Relaxed structures: Pm-3n Mo3Ge(100) on Fm-3m Ni(100)

1 cell of Mo3Ge(100) on 4 of Ni(100), with [001] along [011]; the film is strained by −0.5% and −0.5% in the plane and +0.4% along its normal. The learned potential PET-MAD placed the film on the substrate, for up to three pairs of terminations. DFT then relaxed up to 6 Å on each side of the interface, with the rest of the substrate held and the rest of the film rigid, and the same atoms of each slab alone.

The interface (5 Ge, 15 Mo and 28 Ni atoms), relaxed in r2SCAN+rVV10:
48
Lattice="4.9059 0 0 0 4.9059 0 0 0 38.4" pbc="T T F"
Ni 0 0 7.617
Ni 2.453 0 7.617
Ni 0 2.453 7.617
Ni 2.453 2.453 7.617
Ni 1.226 1.226 9.351
Ni 3.679 1.226 9.351
Ni 1.226 3.679 9.351
Ni 3.679 3.679 9.351
Ni 0 0 11.086
Ni 2.453 0 11.086
Ni 0 2.453 11.086
Ni 2.453 2.453 11.086
Ni 1.226 1.226 12.82
Ni 3.679 1.226 12.82
Ni 1.226 3.679 12.82
Ni 3.679 3.679 12.82
Ni 2.453 2.455 14.546
Ni 2.453 4.904 14.546
Ni 0 2.458 14.561
Ni 0 4.901 14.561
Ni 1.24 1.226 16.264
Ni 3.666 1.226 16.264
Ni 1.248 3.679 16.283
Ni 3.658 3.679 16.283
Ni 0 2.462 17.953
Ni 0 4.897 17.953
Ni 2.453 0.027 18.072
Ni 2.453 2.426 18.072
Ge 0 1.226 19.946
Mo 1.221 3.679 19.976
Mo 3.685 3.679 19.976
Mo 2.453 1.227 20.917
Ge 2.453 3.679 22.35
Mo 0 2.454 22.369
Mo 0 4.905 22.37
Mo 2.454 1.226 23.497
Ge 0.001 1.226 24.792
Mo 1.226 3.679 24.791
Mo 3.679 3.678 24.791
Mo 2.453 1.226 26.001
Ge 2.453 3.68 27.209
Mo 0.001 0.023 27.289
Mo 4.905 2.429 27.286
Mo 2.455 1.228 28.483
Mo 1.21 3.688 29.6
Mo 3.686 3.688 29.594
Ge 4.898 1.236 30.081
Mo 2.435 1.17 30.802

The strained slab of Pm-3n Mo3Ge(100) alone (5 Ge and 15 Mo atoms), relaxed in r2SCAN+rVV10:
20
Lattice="4.9059 0 0 0 4.9059 0 0 0 24" pbc="T T F"
Ge 4.904 1.223 6.438
Mo 1.214 3.676 6.704
Mo 3.689 3.676 6.703
Mo 2.452 1.223 7.553
Mo 4.904 0.009 8.976
Mo 4.904 2.439 8.975
Ge 2.451 3.676 9.021
Mo 2.452 1.223 10.125
Ge 4.905 1.224 11.432
Mo 1.224 3.677 11.431
Mo 3.678 3.676 11.431
Mo 2.451 1.224 12.641
Ge 2.451 3.678 13.849
Mo 4.905 0.021 13.928
Mo 4.903 2.427 13.925
Mo 2.453 1.226 15.122
Mo 1.208 3.686 16.239
Mo 3.684 3.686 16.233
Ge 4.896 1.234 16.72
Mo 2.434 1.168 17.441

The interface (5 Ge, 15 Mo and 28 Ni atoms), relaxed in r2SCAN+rVV10:
48
Lattice="4.9059 0 0 0 4.9059 0 0 0 35.84" pbc="T T F"
Ni 0 0 6.502
Ni 2.453 0 6.502
Ni 0 2.453 6.502
Ni 2.453 2.453 6.502
Ni 1.226 1.226 8.237
Ni 3.679 1.226 8.237
Ni 1.226 3.679 8.237
Ni 3.679 3.679 8.237
Ni 0 0 9.971
Ni 2.453 0 9.971
Ni 0 2.453 9.971
Ni 2.453 2.453 9.971
Ni 1.226 1.226 11.706
Ni 3.679 1.226 11.706
Ni 1.226 3.679 11.706
Ni 3.679 3.679 11.706
Ni 0.007 0.009 13.44
Ni 2.446 0.009 13.44
Ni 0.007 2.444 13.44
Ni 2.446 2.444 13.44
Ni 3.679 3.679 15.095
Ni 1.226 1.227 15.227
Ni 3.679 1.227 15.169
Ni 1.226 3.679 15.162
Ni 2.522 2.522 16.912
Ni 4.837 2.522 16.912
Ni 2.522 4.837 16.912
Ni 4.837 4.837 16.912
Mo 1.226 1.226 18.447
Ge 1.226 3.679 19.391
Mo 3.679 0.033 19.47
Mo 3.679 2.42 19.47
Mo 1.226 1.226 20.823
Ge 3.679 1.226 21.974
Mo 2.453 3.679 21.964
Mo 4.905 3.679 21.964
Mo 1.226 1.226 23.259
Mo 3.678 2.453 24.455
Ge 1.226 3.678 24.454
Mo 3.68 4.905 24.456
Mo 1.228 1.225 25.737
Ge 3.682 1.225 26.821
Mo 0.003 3.677 26.881
Mo 2.446 3.678 26.88
Mo 1.23 1.226 28.304
Mo 3.682 2.455 29.109
Mo 3.685 4.897 29.11
Ge 1.23 3.678 29.323

The strained slab of Pm-3n Mo3Ge(100) alone (5 Ge and 15 Mo atoms), relaxed in r2SCAN+rVV10:
20
Lattice="4.9059 0 0 0 4.9059 0 0 0 24" pbc="T T F"
Mo 1.282 1.223 6.56
Ge 1.213 3.676 7.444
Mo 3.675 2.456 7.679
Mo 3.675 4.898 7.679
Mo 1.229 1.224 8.872
Ge 3.679 1.224 10.102
Mo 0.008 3.677 10.069
Mo 2.452 3.677 10.069
Mo 1.226 1.224 11.372
Mo 3.68 2.451 12.562
Ge 1.227 3.677 12.561
Mo 3.682 4.904 12.562
Mo 1.23 1.224 13.844
Ge 3.683 1.224 14.927
Mo 0.005 3.676 14.988
Mo 2.447 3.676 14.986
Mo 1.231 1.225 16.411
Mo 3.684 2.453 17.216
Mo 3.686 4.896 17.217
Ge 1.232 3.676 17.43
